Relaxed structures: I-42m NiSi3P4(102) on Pbcn MgNb2O6(110)

1 cell of NiSi3P4(102) on 1 of MgNb2O6(110), with [010] along [001]; the film is strained by +4.5% and −2.7% in the plane and +0.3% along its normal. The learned potential PET-MAD placed the film on the substrate, for up to three pairs of terminations. DFT then relaxed up to 6 Å on each side of the interface, with the rest of the substrate held and the rest of the film rigid, and the same atoms of each slab alone.

The interface (16 Mg, 32 Nb, 13 Ni, 96 O, 52 P and 39 Si atoms), relaxed in r2SCAN+rVV10:
248
Lattice="5.0143 0 0 0 15.2552 0 0 0 60.48" pbc="T T F"
O 2.719 7.201 7.744
O 4.798 14.829 7.749
O 2.227 4.465 8.504
O 0.282 12.093 8.5
O 2.836 1.592 8.625
O 4.68 9.217 8.626
Mg 1.293 0.384 8.723
Nb 3.44 5.854 8.691
Mg 1.21 8.012 8.721
Nb 4.08 13.479 8.691
O 0.294 6.285 9.028
O 2.212 13.914 9.027
O 4.566 3.9 9.588
O 2.956 11.528 9.581
Nb 3.636 2.23 10.07
Nb 3.883 9.858 10.071
O 0.297 1.298 10.189
O 2.208 8.926 10.187
Nb 1.12 4.806 10.28
Nb 1.387 12.434 10.279
O 2.741 6.151 10.405
O 4.78 13.774 10.406
O 2.072 3.257 10.941
O 0.435 10.887 10.939
O 2.79 0.79 11.278
O 4.729 8.421 11.281
O 0.438 5.556 11.804
O 2.07 13.183 11.802
Nb 1.197 1.511 12.1
Mg 3.782 6.717 12.074
Nb 1.309 9.139 12.1
Mg 3.74 14.344 12.073
O 4.579 2.722 12.206
O 2.942 10.354 12.203
O 0.429 0.021 12.75
O 2.079 7.651 12.75
O 2.961 5.082 13.094
O 4.561 12.709 13.095
O 2.104 2.35 13.598
O 0.403 9.977 13.598
Nb 3.751 3.592 13.724
Nb 3.771 11.22 13.724
Mg 1.254 6.005 13.77
Mg 1.254 13.633 13.77
O 4.572 7.154 13.916
O 2.949 14.782 13.916
O 0.36 4.271 14.48
O 2.147 11.899 14.48
O 4.611 1.827 14.901
O 2.911 9.454 14.901
Nb 3.751 0.152 15.405
Nb 3.771 7.779 15.405
O 2.147 6.766 15.482
O 0.36 14.394 15.482
O 2.867 3.824 15.593
O 4.654 11.452 15.593
Nb 1.244 2.811 15.669
Nb 1.264 10.439 15.669
O 2.104 1.136 16.174
O 0.403 8.764 16.174
O 4.654 6.319 16.595
O 2.867 13.947 16.595
O 0.442 3.436 17.159
O 2.065 11.064 17.159
Mg 3.761 4.586 17.305
Mg 3.761 12.213 17.305
Nb 1.264 6.998 17.351
Nb 1.244 14.626 17.351
O 4.611 0.613 17.476
O 2.911 8.241 17.476
O 2.065 5.516 17.994
O 0.442 13.144 17.994
O 2.949 2.956 18.355
O 4.572 10.584 18.355
O 2.104 0.232 18.873
O 0.403 7.859 18.873
Nb 3.751 1.474 18.999
Mg 1.254 3.887 19.045
Nb 3.771 9.102 18.999
Mg 1.254 11.514 19.045
O 4.572 5.036 19.191
O 2.949 12.664 19.191
O 0.36 2.153 19.755
O 2.147 9.781 19.755
O 2.911 7.336 20.176
O 4.611 14.964 20.176
Nb 3.771 5.661 20.68
Nb 3.751 13.289 20.68
O 2.147 4.648 20.757
O 0.36 12.276 20.757
Nb 1.244 0.693 20.944
O 2.867 1.706 20.868
Nb 1.264 8.321 20.944
O 4.654 9.334 20.868
O 0.403 6.646 21.449
O 2.104 14.273 21.449
O 4.654 4.201 21.87
O 2.867 11.829 21.87
O 0.442 1.318 22.434
O 2.065 8.946 22.434
Mg 3.761 2.467 22.579
Nb 1.264 4.88 22.626
Mg 3.761 10.095 22.579
Nb 1.244 12.508 22.626
O 2.911 6.123 22.751
O 4.611 13.75 22.751
O 2.068 3.425 23.324
O 0.476 10.993 23.272
O 2.945 0.891 23.608
O 4.58 8.423 23.666
O 2.112 13.364 24.125
O 0.375 5.703 24.19
Nb 3.745 14.64 24.248
Mg 1.27 1.739 24.327
Nb 3.762 6.961 24.298
Mg 1.311 9.392 24.343
O 4.583 2.924 24.487
O 3.038 10.508 24.503
O 0.36 0.052 24.976
O 2.133 7.622 25.057
O 4.701 12.866 25.179
O 2.869 5.188 25.585
Nb 3.992 11.204 25.879
Nb 3.816 3.55 25.967
O 0.544 10.135 26.096
O 2.901 14.808 26.071
O 2.134 2.555 26.236
O 4.603 7.213 26.219
Nb 1.183 13.778 26.222
Nb 1.227 6.219 26.312
O 2.55 12.328 26.741
O 0.317 4.499 26.885
O 4.508 2.135 27.252
O 3.088 9.946 27.294
O 0.234 12.3 27.5
O 0.652 14.883 27.497
Mg 3.798 0.261 27.64
O 1.993 6.978 27.707
Mg 3.646 8.091 27.8
Nb 1.526 10.99 27.88
Nb 1.189 2.676 27.988
O 2.246 4.09 28.779
O 2.271 1.272 28.856
O 0.409 10.137 29.144
P 4.265 6.396 29.908
Si 2.871 12.179 29.985
P 4.128 14.134 30.005
P 4.472 2.631 30.222
Si 3.081 4.5 30.162
P 4.162 10.157 30.228
Si 3.037 0.79 30.293
Ni 3.299 8.274 30.502
Si 0.39 6.476 31.833
P 1.71 8.354 31.918
P 1.595 12.274 31.912
Ni 0.403 14.145 31.86
P 1.63 0.686 32.023
P 1.788 4.629 32.043
Si 0.589 2.71 32.127
Si 0.45 10.272 32.066
Si 2.93 12.215 33.747
P 4.275 14.081 33.691
Si 3.006 0.733 33.814
P 4.139 2.767 33.847
Ni 3.006 4.595 33.826
P 4.189 6.401 33.763
Si 2.973 8.354 33.8
P 4.196 10.306 33.917
Si 0.472 2.675 35.63
P 1.739 4.578 35.559
Si 0.465 6.49 35.628
P 1.64 8.476 35.649
Ni 0.484 10.303 35.632
P 1.641 12.129 35.611
Si 0.467 14.116 35.632
P 1.739 0.774 35.703
P 4.149 2.6 37.442
P 4.246 10.304 37.39
Ni 2.991 0.774 37.462
Si 2.974 4.586 37.463
P 4.247 6.5 37.534
Si 2.979 8.401 37.46
Si 2.972 12.216 37.458
P 4.147 14.202 37.479
P 1.739 0.774 39.22
Si 0.465 2.686 39.289
P 1.64 4.673 39.309
Ni 0.484 6.5 39.293
P 1.641 8.326 39.272
Si 0.467 10.312 39.293
Si 0.472 14.127 39.291
P 1.739 12.226 39.364
Si 2.974 0.783 41.124
Si 2.979 4.597 41.121
P 4.246 6.5 41.051
Si 2.972 8.412 41.119
P 4.147 10.399 41.14
Ni 2.991 12.226 41.123
P 4.149 14.052 41.103
P 4.247 2.696 41.195
P 1.641 4.523 42.933
P 1.739 12.226 42.881
Si 0.465 14.138 42.95
P 1.64 0.869 42.97
Ni 0.484 2.696 42.954
Si 0.467 6.509 42.954
P 1.739 8.422 43.025
Si 0.472 10.323 42.952
P 4.246 2.697 44.712
Si 2.979 0.794 44.782
Si 2.972 4.609 44.78
P 4.147 6.595 44.801
Ni 2.991 8.422 44.784
P 4.149 10.248 44.764
Si 2.974 12.235 44.785
P 4.247 14.148 44.856
P 1.739 8.423 46.542
P 1.641 0.719 46.594
Si 0.467 2.705 46.615
Si 0.472 6.52 46.613
Si 0.465 10.335 46.611
P 1.64 12.321 46.631
Ni 0.484 14.148 46.615
P 1.739 4.619 46.686
Si 2.983 0.735 48.449
P 4.151 2.699 48.434
P 4.129 6.545 48.415
Si 2.898 8.489 48.436
P 4.266 14.082 48.382
P 4.179 10.36 48.473
Si 2.901 12.236 48.474
Ni 3.053 4.632 48.563
P 1.424 4.574 50.058
Si 0.487 6.612 50.246
P 1.589 8.637 50.271
P 1.575 12.065 50.299
P 1.755 0.737 50.355
Si 0.329 2.544 50.365
Si 0.408 14.107 50.386
Ni 0.035 10.317 50.498
Si 3.397 4.656 50.968
Si 3.511 8.681 51.441
Si 3.531 11.981 51.501
Ni 3.518 0.744 51.554
P 4.207 6.57 52.045
P 4.052 2.825 52.101
P 4.233 13.989 52.212
P 4.13 10.292 52.774

The strained slab of I-42m NiSi3P4(102) alone (13 Ni, 52 P and 39 Si atoms), relaxed in r2SCAN+rVV10:
104
Lattice="5.0143 0 0 0 15.2552 0 0 0 38.4" pbc="T T F"
P 4.192 14.158 7.564
P 4.24 10.435 8.09
P 4.071 6.415 8.162
P 4.219 2.635 8.271
Ni 3.511 8.448 8.774
Si 3.533 12.461 8.824
Si 3.513 0.524 8.872
Si 3.372 4.571 9.316
Ni 0.032 14.148 9.796
Si 0.294 6.747 9.927
Si 0.389 10.348 9.939
P 1.737 8.497 9.964
P 1.569 12.417 10.032
P 1.599 0.573 10.06
Si 0.504 2.628 10.07
P 1.41 4.669 10.242
Ni 3.021 4.605 11.75
P 4.193 14.117 11.819
Si 2.916 0.741 11.897
P 4.13 2.717 11.895
P 4.149 6.507 11.867
Si 2.97 8.482 11.871
P 4.258 10.393 11.943
Si 2.898 12.254 11.856
P 1.732 4.621 13.637
Si 0.466 2.718 13.708
Si 0.458 6.533 13.706
P 1.634 8.519 13.726
Ni 0.478 10.346 13.71
P 1.635 12.172 13.689
Si 0.461 14.159 13.71
P 1.733 0.817 13.781
Ni 2.985 0.817 15.54
P 4.142 2.643 15.52
Si 2.968 4.629 15.54
Si 2.973 8.444 15.538
P 4.24 10.347 15.468
Si 2.966 12.259 15.536
P 4.24 6.543 15.612
P 4.141 14.245 15.557
P 1.732 0.817 17.298
Si 0.458 2.729 17.366
P 1.634 4.716 17.387
Ni 0.478 6.543 17.371
P 1.635 8.369 17.35
Si 0.461 10.355 17.371
P 1.733 12.268 17.442
Si 0.466 14.17 17.369
P 4.24 6.543 19.129
Si 2.968 0.826 19.201
Si 2.973 4.64 19.199
Si 2.966 8.455 19.197
P 4.141 10.442 19.218
Ni 2.985 12.268 19.201
P 4.142 14.095 19.18
P 4.24 2.739 19.273
P 1.634 0.912 21.048
Ni 0.478 2.739 21.032
P 1.635 4.566 21.011
Si 0.461 6.552 21.032
Si 0.466 10.366 21.029
P 1.732 12.269 20.959
Si 0.458 14.181 21.027
P 1.733 8.465 21.103
P 4.24 2.74 22.79
P 4.142 10.291 22.841
Si 2.973 0.837 22.86
Si 2.966 4.652 22.858
P 4.141 6.638 22.879
Ni 2.985 8.465 22.862
Si 2.968 12.278 22.862
P 4.24 14.191 22.934
P 1.732 8.466 24.62
P 1.635 0.762 24.672
Si 0.461 2.748 24.693
Si 0.466 6.563 24.69
Si 0.458 10.378 24.688
P 1.634 12.364 24.709
Ni 0.478 14.191 24.693
P 1.733 4.662 24.764
Si 2.977 0.778 26.527
P 4.145 2.742 26.512
P 4.123 6.588 26.493
Si 2.892 8.531 26.514
P 4.26 14.125 26.46
Ni 3.047 4.675 26.641
P 4.173 10.403 26.551
Si 2.894 12.279 26.552
P 1.418 4.617 28.136
Si 0.48 6.655 28.324
P 1.583 8.68 28.349
P 1.749 0.78 28.433
Si 0.323 2.587 28.443
P 1.569 12.108 28.377
Si 0.402 14.15 28.464
Ni 0.029 10.36 28.576
Si 3.39 4.699 29.046
Si 3.505 8.724 29.519
Ni 3.512 0.787 29.632
Si 3.525 12.024 29.579
P 4.201 6.613 30.122
P 4.046 2.868 30.179
P 4.226 14.032 30.29
P 4.124 10.335 30.852
